Relaxed point defects in V2ZnN (P63/mmc)

Each is one defect in a periodic cell, named by the atoms that it adds and removes. Nearby atoms may have rearranged, and its site needn't be the most stable one. Unless it was free, the lattice is the bulk crystal's, which may come from another functional.

One Zn vacancy (N24V48Zn23), relaxed in r2SCAN:
95
Lattice="8.5955 -4.9642 0 -17.191 0 0 0 0 -13.0474" pbc="T T T"
V -8.612 -3.305 -11.952
V -0.016 -3.306 -11.956
V -12.915 -0.82 -11.953
V -4.309 -0.82 -11.953
V -5.749 -3.303 -11.941
V -2.883 -3.303 -11.945
V 2.849 -3.303 -11.946
V 5.716 -3.303 -11.94
V -10.045 -0.822 -11.949
V -7.179 -0.823 -11.949
V -1.449 -0.821 -11.945
V 1.415 -0.821 -11.945
Zn -7.189 -4.134 -9.786
Zn -4.313 -4.142 -9.785
Zn -1.442 -4.134 -9.786
Zn 1.41 -4.134 -9.785
Zn 4.279 -4.142 -9.786
Zn 7.157 -4.135 -9.785
Zn -8.612 -1.662 -9.786
Zn -2.885 -1.654 -9.785
Zn -0.017 -1.664 -9.785
Zn 2.853 -1.654 -9.786
Zn -11.482 -1.646 -9.785
Zn -5.742 -1.647 -9.786
V -8.612 -3.305 -7.619
V -5.749 -3.303 -7.63
V -2.883 -3.303 -7.626
V -0.016 -3.306 -7.615
V 2.849 -3.303 -7.625
V 5.716 -3.303 -7.631
V -12.915 -0.82 -7.618
V -10.045 -0.822 -7.622
V -7.179 -0.823 -7.622
V -4.309 -0.82 -7.618
V -1.448 -0.821 -7.625
V 1.415 -0.82 -7.627
N -2.883 -4.955 -6.52
N -0.017 -4.961 -6.51
N 2.85 -4.955 -6.52
N 8.579 -4.955 -6.521
N -5.755 -4.95 -6.511
N 5.722 -4.95 -6.51
N -10.048 -2.472 -6.521
N -7.176 -2.472 -6.521
N -4.315 -2.474 -6.521
N -1.449 -2.472 -6.52
N 1.416 -2.472 -6.52
N 4.282 -2.474 -6.521
V -10.043 -4.121 -5.41
V -7.181 -4.121 -5.41
V -4.312 -4.124 -5.411
V -1.449 -4.118 -5.423
V 1.416 -4.118 -5.424
V 4.279 -4.124 -5.411
V -8.612 -1.653 -5.417
V -14.338 -1.643 -5.421
V -11.476 -1.642 -5.418
V -5.747 -1.643 -5.417
V -2.885 -1.644 -5.422
V -0.016 -1.635 -5.409
Zn -11.425 -3.27 -3.262
Zn -5.8 -3.272 -3.261
Zn -2.875 -3.289 -3.262
Zn -0.016 -3.309 -3.262
Zn 2.841 -3.29 -3.262
Zn -15.794 -0.787 -3.262
Zn -12.917 -0.811 -3.262
Zn -10.045 -0.843 -3.262
Zn -7.18 -0.843 -3.262
Zn -4.305 -0.811 -3.262
Zn -1.431 -0.789 -3.262
V -10.043 -4.122 -1.114
V -7.181 -4.122 -1.113
V -4.312 -4.124 -1.113
V -1.449 -4.119 -1.101
V 1.416 -4.118 -1.099
V 4.279 -4.124 -1.112
V -8.612 -1.653 -1.106
V -14.338 -1.644 -1.103
V -11.476 -1.642 -1.106
V -5.748 -1.643 -1.107
V -2.885 -1.644 -1.102
V -0.017 -1.635 -1.115
N -2.883 -4.955 -0.004
N -0.016 -4.961 -0.013
N 2.85 -4.955 -0.004
N 8.579 -4.956 -0.003
N -5.755 -4.95 -0.013
N 5.722 -4.95 -0.013
N -10.048 -2.472 -0.002
N -7.176 -2.472 -0.002
N -4.315 -2.474 -0.002
N -1.449 -2.472 -0.003
N 1.416 -2.472 -0.004
N 4.282 -2.474 -0.002
